Relaxed surfaces of Ir5Ru4 (R-3m)

Miller indices refer to the conventional cell with roughly a = 2.7 Å, c = 59.1 Å. A slab's termination, or an adsorbate's site, needn't be the most stable one. Unless it was free, the lattice is the bulk crystal's, which may come from another functional.

A (0001) slab (5 Ir and 4 Ru atoms), relaxed in r2SCAN with the first 5 atoms held:
9
Lattice="2.7029 0 0 -1.3514 2.3408 0 0 0 31.9398" pbc="T T F"
Ir 1.351 0.78 11.597
Ru 0 0 13.806
Ru 1.351 0.78 15.882
Ir 0 0 18.091
Ru 0 1.561 20.308
Ir 0 0 7.268
Ru 0 1.561 9.393
Ir 1.351 0.78 22.465
Ir 0 0 24.67

A (10-17) slab (25 Ir and 20 Ru atoms), relaxed in r2SCAN:
45
Lattice="2.7029 0 0 -1.3514 20.512 0 0 0 24.7501" pbc="T T F"
Ru 0 10.589 7.302
Ir 1.351 12.905 7.466
Ru 0 15.236 7.65
Ir 1.351 17.527 7.772
Ir 0 19.887 7.904
Ir 0 1.711 8.063
Ru 1.351 4.037 8.25
Ir 0 6.386 8.411
Ru 1.351 8.709 8.476
Ru 1.351 11.144 9.432
Ir 0 13.491 9.655
Ru 1.351 15.846 9.786
Ir 0 18.134 9.996
Ir 1.351 20.502 10.126
Ir 1.351 2.377 10.252
Ru 0 4.665 10.398
Ir 1.351 7.024 10.601
Ru 0 9.358 10.733
Ru 0 11.785 11.745
Ir 1.351 14.125 11.905
Ru 0 16.466 12.068
Ir 1.351 18.762 12.236
Ir 1.351 0.623 12.375
Ir 0 2.996 12.514
Ru 1.351 5.292 12.682
Ir 0 7.633 12.845
Ru 1.351 9.973 13.005
Ru 1.351 12.4 14.017
Ir 0 14.735 14.149
Ru 1.351 17.094 14.352
Ir 0 19.382 14.498
Ir 0 1.257 14.624
Ir 1.351 3.625 14.754
Ru 0 5.913 14.964
Ir 1.351 8.267 15.095
Ru 0 10.614 15.318
Ru 0 13.049 16.274
Ir 1.351 15.373 16.34
Ru 0 17.721 16.5
Ir 1.351 20.048 16.687
Ir 1.351 1.872 16.846
Ir 0 4.231 16.978
Ru 1.351 6.523 17.1
Ir 0 8.853 17.284
Ru 1.351 11.169 17.448

A (1 0 -1 10) slab (25 Ir and 20 Ru atoms), relaxed in r2SCAN:
45
Lattice="2.7029 0 0 0 21.2554 0 0 0 23.8187" pbc="T T F"
Ru 0 2.445 7.295
Ir 1.351 0.159 7.38
Ir 1.351 16.731 7.511
Ru 0 19.06 7.46
Ir 0 14.382 7.593
Ir 1.351 12.009 7.702
Ru 0 9.721 7.819
Ru 0 5.039 7.895
Ir 1.351 7.34 7.881
Ru 1.351 3.371 9.342
Ir 0 1.034 9.477
Ir 0 17.62 9.621
Ru 1.351 19.91 9.55
Ir 1.351 15.232 9.737
Ir 0 12.862 9.839
Ru 1.351 10.552 9.886
Ir 0 8.202 9.994
Ru 1.351 5.849 10.052
Ru 0 4.221 11.562
Ir 1.351 1.868 11.659
Ru 0 20.777 11.731
Ir 1.351 18.479 11.808
Ir 0 16.1 11.909
Ir 1.351 13.72 12.011
Ru 0 11.423 12.087
Ir 1.351 9.076 12.16
Ru 0 6.723 12.257
Ir 0 2.742 13.825
Ru 1.351 5.096 13.767
Ru 1.351 0.392 13.933
Ir 0 19.337 13.979
Ir 1.351 16.967 14.081
Ir 0 14.58 14.198
Ir 0 9.91 14.341
Ru 1.351 12.289 14.269
Ru 1.351 7.573 14.477
Ir 1.351 3.604 15.937
Ru 0 5.905 15.924
Ru 0 1.223 16
Ir 1.351 20.191 16.117
Ir 0 17.817 16.225
Ir 1.351 15.469 16.307
Ir 1.351 10.785 16.439
Ru 0 13.14 16.359
Ru 0 8.499 16.523
